Relaxed structures: ZrFe3B2

In ZrFe3B2, one Fe atom in 18 was replaced by Cr or Cu. All runs used one cell of 36 atoms, in which the atoms and the lattice relaxed.

ZrFe3B2 (P6/mmm), spin-polarized, relaxed in r2SCAN:
{"group": "P6/mmm", "cell": {"a": 4.777, "c": 3.245}, "sites": [["B", "2c", "1/3", "2/3", 0], ["Fe", "3g", 0, 0.5, 0.5], ["Zr", "1a", 0, 0, 0]]}

Cr substituting for Fe in ZrFe3B2 (P6/mmm), 1 in 18, spin-polarized, relaxed in r2SCAN:
{"group": "C2/m", "cell": {"a": 13.806, "b": 8.351, "c": 8.05, "beta": 123.32}, "sites": [["B", "8j", 0.0813, 0.3265, 0.4131], ["B", "8j", 0.0819, 0.1677, 0.9139], ["B", "8j", 0.2493, 0.3357, 0.2497], ["Cr", "2d", 0, 0.5, 0.5], ["Fe", "2a", 0, 0, 0], ["Fe", "4e", 0.25, 0.25, 0], ["Fe", "4f", 0.25, 0.25, 0.5], ["Fe", "4i", 0.1637, 0.5, 0.3346], ["Fe", "4i", 0.1678, 0, 0.8367], ["Fe", "8j", 0.0841, 0.2492, 0.1654], ["Fe", "8j", 0.0843, 0.2456, 0.6661], ["Zr", "4i", 0.0831, 0.5, 0.9149], ["Zr", "4i", 0.0838, 0, 0.4171], ["Zr", "4i", 0.2487, 0.5, 0.749]]}

Cr substituting for Fe in ZrFe3B2 (P6/mmm), 1 in 18, spin-polarized, relaxed in PBEsol:
{"group": "C2/m", "cell": {"a": 13.104, "b": 8.411, "c": 7.777, "beta": 119.83}, "sites": [["B", "8j", 0.0822, 0.1664, 0.9135], ["B", "8j", 0.0827, 0.327, 0.4119], ["B", "8j", 0.2493, 0.3367, 0.2501], ["Cr", "2d", 0, 0.5, 0.5], ["Fe", "2a", 0, 0, 0], ["Fe", "4e", 0.25, 0.25, 0], ["Fe", "4f", 0.25, 0.25, 0.5], ["Fe", "4i", 0.1635, 0.5, 0.335], ["Fe", "4i", 0.1664, 0, 0.8341], ["Fe", "8j", 0.0846, 0.2491, 0.1641], ["Fe", "8j", 0.0848, 0.2494, 0.6656], ["Zr", "4i", 0.0836, 0, 0.4167], ["Zr", "4i", 0.0845, 0.5, 0.9196], ["Zr", "4i", 0.2481, 0, 0.247]]}

Cu substituting for Fe in ZrFe3B2 (P6/mmm), 1 in 18, spin-polarized, relaxed in r2SCAN:
{"group": "C2/m", "cell": {"a": 13.32, "b": 8.396, "c": 7.898, "beta": 120.17}, "sites": [["B", "8j", 0.0842, 0.3281, 0.4165], ["B", "8j", 0.0847, 0.1672, 0.917], ["B", "8j", 0.2488, 0.1699, 0.7507], ["Cu", "2d", 0, 0.5, 0.5], ["Fe", "2a", 0, 0, 0], ["Fe", "4e", 0.25, 0.25, 0], ["Fe", "4f", 0.25, 0.25, 0.5], ["Fe", "4i", 0.1669, 0, 0.832], ["Fe", "4i", 0.1696, 0.5, 0.3334], ["Fe", "8j", 0.0822, 0.2514, 0.6659], ["Fe", "8j", 0.083, 0.2517, 0.166], ["Zr", "4i", 0.0791, 0, 0.4116], ["Zr", "4i", 0.0861, 0.5, 0.9207], ["Zr", "4i", 0.2472, 0, 0.2442]]}

Cu substituting for Fe in ZrFe3B2 (P6/mmm), 1 in 18, spin-polarized, relaxed in PBEsol:
{"group": "C2/m", "cell": {"a": 13.067, "b": 8.363, "c": 7.772, "beta": 119.46}, "sites": [["B", "8j", 0.0839, 0.1669, 0.9169], ["B", "8j", 0.0843, 0.3292, 0.4157], ["B", "8j", 0.2497, 0.1678, 0.7511], ["Cu", "2d", 0, 0.5, 0.5], ["Fe", "2a", 0, 0, 0], ["Fe", "4e", 0.25, 0.25, 0], ["Fe", "4f", 0.25, 0.25, 0.5], ["Fe", "4i", 0.1659, 0, 0.8312], ["Fe", "4i", 0.1683, 0.5, 0.3335], ["Fe", "8j", 0.0823, 0.2502, 0.6649], ["Fe", "8j", 0.0831, 0.2507, 0.1661], ["Zr", "4i", 0.0824, 0, 0.4162], ["Zr", "4i", 0.0858, 0.5, 0.9215], ["Zr", "4i", 0.2468, 0, 0.2444]]}
